Relaxed structures from a DFT study of RuSi (Pm-3m); in tension along [111]

They can include metastable forms, forms that only their symmetry keeps from distorting, and reference structures, such as a clean host or a free molecule. Many lattices were held, and may come from another functional.

The crystal (RuSi), relaxed in r2SCAN with its tensile strain held at 1% and its other strains free:
{"group": "R-3m", "cell": {"a": 4.105, "c": 5.096}, "sites": [["Ru", "3a", 0, 0, 0], ["Si", "3b", 0, 0, 0.5]]}

The crystal (RuSi), relaxed in r2SCAN with its tensile strain held at 2.5% and its other strains free:
{"group": "R-3m", "cell": {"a": 4.085, "c": 5.172}, "sites": [["Ru", "3a", 0, 0, 0], ["Si", "3b", 0, 0, 0.5]]}

The crystal (RuSi), relaxed in r2SCAN with its tensile strain held at 5% and its other strains free:
{"group": "R-3m", "cell": {"a": 4.055, "c": 5.298}, "sites": [["Ru", "3a", 0, 0, 0], ["Si", "3b", 0, 0, 0.5]]}

The crystal (RuSi), relaxed in r2SCAN with its tensile strain held at 7.5% and its other strains free:
{"group": "R-3m", "cell": {"a": 4.028, "c": 5.424}, "sites": [["Ru", "3a", 0, 0, 0], ["Si", "3b", 0, 0, 0.5]]}

The crystal (RuSi), relaxed in r2SCAN with its tensile strain held at 10% and its other strains free:
{"group": "R-3m", "cell": {"a": 4.002, "c": 5.55}, "sites": [["Ru", "3a", 0, 0, 0], ["Si", "3b", 0, 0, 0.5]]}

The crystal (RuSi), relaxed in r2SCAN with its tensile strain held at 12.5% and its other strains free:
{"group": "R-3m", "cell": {"a": 3.978, "c": 5.676}, "sites": [["Ru", "3a", 0, 0, 0], ["Si", "3b", 0, 0, 0.5]]}

The crystal (RuSi), relaxed in r2SCAN with its tensile strain held at 15% and its other strains free:
{"group": "R-3m", "cell": {"a": 3.955, "c": 5.803}, "sites": [["Ru", "3a", 0, 0, 0], ["Si", "3b", 0, 0, 0.5]]}

The crystal (RuSi), relaxed in r2SCAN with its tensile strain held at 17.5% and its other strains free:
{"group": "R-3m", "cell": {"a": 3.931, "c": 5.929}, "sites": [["Ru", "3a", 0, 0, 0], ["Si", "3b", 0, 0, 0.5]]}

The crystal (RuSi), relaxed in r2SCAN with its tensile strain held at 20% and its other strains free:
{"group": "R-3m", "cell": {"a": 3.908, "c": 6.055}, "sites": [["Ru", "3a", 0, 0, 0], ["Si", "3b", 0, 0, 0.5]]}

The crystal (RuSi), relaxed in r2SCAN with its tensile strain held at 27.5% and its other strains free:
{"group": "R-3m", "cell": {"a": 3.843, "c": 6.433}, "sites": [["Ru", "3a", 0, 0, 0], ["Si", "3b", 0, 0, 0.5]]}

The crystal (RuSi), relaxed in r2SCAN with its tensile strain held at 30% and its other strains free:
{"group": "R-3m", "cell": {"a": 3.822, "c": 6.559}, "sites": [["Ru", "3a", 0, 0, 0], ["Si", "3b", 0, 0, 0.5]]}

The crystal (RuSi), relaxed in r2SCAN with its tensile strain held at 32.5% and its other strains free:
{"group": "R-3m", "cell": {"a": 3.801, "c": 6.686}, "sites": [["Ru", "3a", 0, 0, 0], ["Si", "3b", 0, 0, 0.5]]}

The crystal (RuSi), relaxed in r2SCAN with its tensile strain held at 25% and its other strains free:
{"group": "R-3m", "cell": {"a": 3.865, "c": 6.307}, "sites": [["Ru", "3a", 0, 0, 0], ["Si", "3b", 0, 0, 0.5]]}

The crystal (RuSi), relaxed in r2SCAN with its tensile strain held at 22.5% and its other strains free:
{"group": "R-3m", "cell": {"a": 3.886, "c": 6.181}, "sites": [["Ru", "3a", 0, 0, 0], ["Si", "3b", 0, 0, 0.5]]}

The crystal (RuSi), relaxed in PBEsol with its tensile strain held at 1% and its other strains free:
{"group": "R-3m", "cell": {"a": 4.102, "c": 5.092}, "sites": [["Ru", "3a", 0, 0, 0], ["Si", "3b", 0, 0, 0.5]]}

The crystal (RuSi), relaxed in PBEsol with its tensile strain held at 2.5% and its other strains free:
{"group": "R-3m", "cell": {"a": 4.082, "c": 5.168}, "sites": [["Ru", "3a", 0, 0, 0], ["Si", "3b", 0, 0, 0.5]]}

The crystal (RuSi), relaxed in PBEsol with its tensile strain held at 5% and its other strains free:
{"group": "R-3m", "cell": {"a": 4.051, "c": 5.294}, "sites": [["Ru", "3a", 0, 0, 0], ["Si", "3b", 0, 0, 0.5]]}

The crystal (RuSi), relaxed in PBEsol with its tensile strain held at 7.5% and its other strains free:
{"group": "R-3m", "cell": {"a": 4.024, "c": 5.42}, "sites": [["Ru", "3a", 0, 0, 0], ["Si", "3b", 0, 0, 0.5]]}

The crystal (RuSi), relaxed in PBEsol with its tensile strain held at 10% and its other strains free:
{"group": "R-3m", "cell": {"a": 3.998, "c": 5.546}, "sites": [["Ru", "3a", 0, 0, 0], ["Si", "3b", 0, 0, 0.5]]}

The crystal (RuSi), relaxed in PBEsol with its tensile strain held at 12.5% and its other strains free:
{"group": "R-3m", "cell": {"a": 3.974, "c": 5.672}, "sites": [["Ru", "3a", 0, 0, 0], ["Si", "3b", 0, 0, 0.5]]}

The crystal (RuSi), relaxed in PBEsol with its tensile strain held at 15% and its other strains free:
{"group": "R-3m", "cell": {"a": 3.949, "c": 5.798}, "sites": [["Ru", "3a", 0, 0, 0], ["Si", "3b", 0, 0, 0.5]]}

The crystal (RuSi), relaxed in PBEsol with its tensile strain held at 17.5% and its other strains free:
{"group": "R-3m", "cell": {"a": 3.925, "c": 5.924}, "sites": [["Ru", "3a", 0, 0, 0], ["Si", "3b", 0, 0, 0.5]]}

The crystal (RuSi), relaxed in PBEsol with its tensile strain held at 20% and its other strains free:
{"group": "R-3m", "cell": {"a": 3.902, "c": 6.05}, "sites": [["Ru", "3a", 0, 0, 0], ["Si", "3b", 0, 0, 0.5]]}

The crystal (RuSi), relaxed in PBEsol with its tensile strain held at 22.5% and its other strains free:
{"group": "R-3m", "cell": {"a": 3.878, "c": 6.176}, "sites": [["Ru", "3a", 0, 0, 0], ["Si", "3b", 0, 0, 0.5]]}

The crystal (RuSi), relaxed in PBEsol with its tensile strain held at 25% and its other strains free:
{"group": "R-3m", "cell": {"a": 3.856, "c": 6.302}, "sites": [["Ru", "3a", 0, 0, 0], ["Si", "3b", 0, 0, 0.5]]}

The crystal (RuSi), relaxed in PBEsol with its tensile strain held at 30% and its other strains free:
{"group": "R-3m", "cell": {"a": 3.813, "c": 6.555}, "sites": [["Ru", "3a", 0, 0, 0], ["Si", "3b", 0, 0, 0.5]]}

The crystal (RuSi), relaxed in PBEsol with its tensile strain held at 32.5% and its other strains free:
{"group": "R-3m", "cell": {"a": 3.79, "c": 6.681}, "sites": [["Ru", "3a", 0, 0, 0], ["Si", "3b", 0, 0, 0.5]]}

The crystal (RuSi), relaxed in PBEsol with its tensile strain held at 35% and its other strains free:
{"group": "R-3m", "cell": {"a": 3.769, "c": 6.807}, "sites": [["Ru", "3a", 0, 0, 0], ["Si", "3b", 0, 0, 0.5]]}

The crystal (RuSi), relaxed in PBEsol with its tensile strain held at 37.5% and its other strains free:
{"group": "R-3m", "cell": {"a": 3.747, "c": 6.933}, "sites": [["Ru", "3a", 0, 0, 0], ["Si", "3b", 0, 0, 0.5]]}

The crystal (RuSi), relaxed in PBEsol with its tensile strain held at 40% and its other strains free:
{"group": "R-3m", "cell": {"a": 3.725, "c": 7.059}, "sites": [["Ru", "3a", 0, 0, 0], ["Si", "3b", 0, 0, 0.5]]}

The crystal (RuSi), relaxed in PBEsol with its tensile strain held at 27.5% and its other strains free:
{"group": "R-3m", "cell": {"a": 3.834, "c": 6.428}, "sites": [["Ru", "3a", 0, 0, 0], ["Si", "3b", 0, 0, 0.5]]}

The crystal (RuSi), relaxed in RPBE with its tensile strain held at 1% and its other strains free:
{"group": "R-3m", "cell": {"a": 4.154, "c": 5.158}, "sites": [["Ru", "3a", 0, 0, 0], ["Si", "3b", 0, 0, 0.5]]}

The crystal (RuSi), relaxed in RPBE with its tensile strain held at 2.5% and its other strains free:
{"group": "R-3m", "cell": {"a": 4.133, "c": 5.234}, "sites": [["Ru", "3a", 0, 0, 0], ["Si", "3b", 0, 0, 0.5]]}

The crystal (RuSi), relaxed in RPBE with its tensile strain held at 5% and its other strains free:
{"group": "R-3m", "cell": {"a": 4.102, "c": 5.362}, "sites": [["Ru", "3a", 0, 0, 0], ["Si", "3b", 0, 0, 0.5]]}

The crystal (RuSi), relaxed in RPBE with its tensile strain held at 7.5% and its other strains free:
{"group": "R-3m", "cell": {"a": 4.074, "c": 5.49}, "sites": [["Ru", "3a", 0, 0, 0], ["Si", "3b", 0, 0, 0.5]]}

The crystal (RuSi), relaxed in RPBE with its tensile strain held at 10% and its other strains free:
{"group": "R-3m", "cell": {"a": 4.047, "c": 5.617}, "sites": [["Ru", "3a", 0, 0, 0], ["Si", "3b", 0, 0, 0.5]]}

The crystal (RuSi), relaxed in RPBE with its tensile strain held at 12.5% and its other strains free:
{"group": "R-3m", "cell": {"a": 4.022, "c": 5.745}, "sites": [["Ru", "3a", 0, 0, 0], ["Si", "3b", 0, 0, 0.5]]}

The crystal (RuSi), relaxed in RPBE with its tensile strain held at 15% and its other strains free:
{"group": "R-3m", "cell": {"a": 3.998, "c": 5.873}, "sites": [["Ru", "3a", 0, 0, 0], ["Si", "3b", 0, 0, 0.5]]}

The crystal (RuSi), relaxed in RPBE with its tensile strain held at 17.5% and its other strains free:
{"group": "R-3m", "cell": {"a": 3.974, "c": 6.0}, "sites": [["Ru", "3a", 0, 0, 0], ["Si", "3b", 0, 0, 0.5]]}

The crystal (RuSi), relaxed in RPBE with its tensile strain held at 20% and its other strains free:
{"group": "R-3m", "cell": {"a": 3.951, "c": 6.128}, "sites": [["Ru", "3a", 0, 0, 0], ["Si", "3b", 0, 0, 0.5]]}

The crystal (RuSi), relaxed in RPBE with its tensile strain held at 22.5% and its other strains free:
{"group": "R-3m", "cell": {"a": 3.928, "c": 6.256}, "sites": [["Ru", "3a", 0, 0, 0], ["Si", "3b", 0, 0, 0.5]]}

The crystal (RuSi), relaxed in RPBE with its tensile strain held at 25% and its other strains free:
{"group": "R-3m", "cell": {"a": 3.906, "c": 6.383}, "sites": [["Ru", "3a", 0, 0, 0], ["Si", "3b", 0, 0, 0.5]]}

The crystal (RuSi), relaxed in RPBE with its tensile strain held at 32.5% and its other strains free:
{"group": "R-3m", "cell": {"a": 3.841, "c": 6.766}, "sites": [["Ru", "3a", 0, 0, 0], ["Si", "3b", 0, 0, 0.5]]}

The crystal (RuSi), relaxed in RPBE with its tensile strain held at 35% and its other strains free:
{"group": "R-3m", "cell": {"a": 3.82, "c": 6.894}, "sites": [["Ru", "3a", 0, 0, 0], ["Si", "3b", 0, 0, 0.5]]}

The crystal (RuSi), relaxed in RPBE with its tensile strain held at 37.5% and its other strains free:
{"group": "R-3m", "cell": {"a": 3.799, "c": 7.022}, "sites": [["Ru", "3a", 0, 0, 0], ["Si", "3b", 0, 0, 0.5]]}

The crystal (RuSi), relaxed in RPBE with its tensile strain held at 40% and its other strains free:
{"group": "R-3m", "cell": {"a": 3.777, "c": 7.149}, "sites": [["Ru", "3a", 0, 0, 0], ["Si", "3b", 0, 0, 0.5]]}

The crystal (RuSi), relaxed in RPBE with its tensile strain held at 42.5% and its other strains free:
{"group": "R-3m", "cell": {"a": 3.755, "c": 7.277}, "sites": [["Ru", "3a", 0, 0, 0], ["Si", "3b", 0, 0, 0.5]]}

The crystal (RuSi), relaxed in RPBE with its tensile strain held at 45% and its other strains free:
{"group": "R-3m", "cell": {"a": 3.733, "c": 7.405}, "sites": [["Ru", "3a", 0, 0, 0], ["Si", "3b", 0, 0, 0.5]]}

The crystal (RuSi), relaxed in RPBE with its tensile strain held at 27.5% and its other strains free:
{"group": "R-3m", "cell": {"a": 3.884, "c": 6.511}, "sites": [["Ru", "3a", 0, 0, 0], ["Si", "3b", 0, 0, 0.5]]}

The crystal (RuSi), relaxed in RPBE with its tensile strain held at 30% and its other strains free:
{"group": "R-3m", "cell": {"a": 3.863, "c": 6.639}, "sites": [["Ru", "3a", 0, 0, 0], ["Si", "3b", 0, 0, 0.5]]}
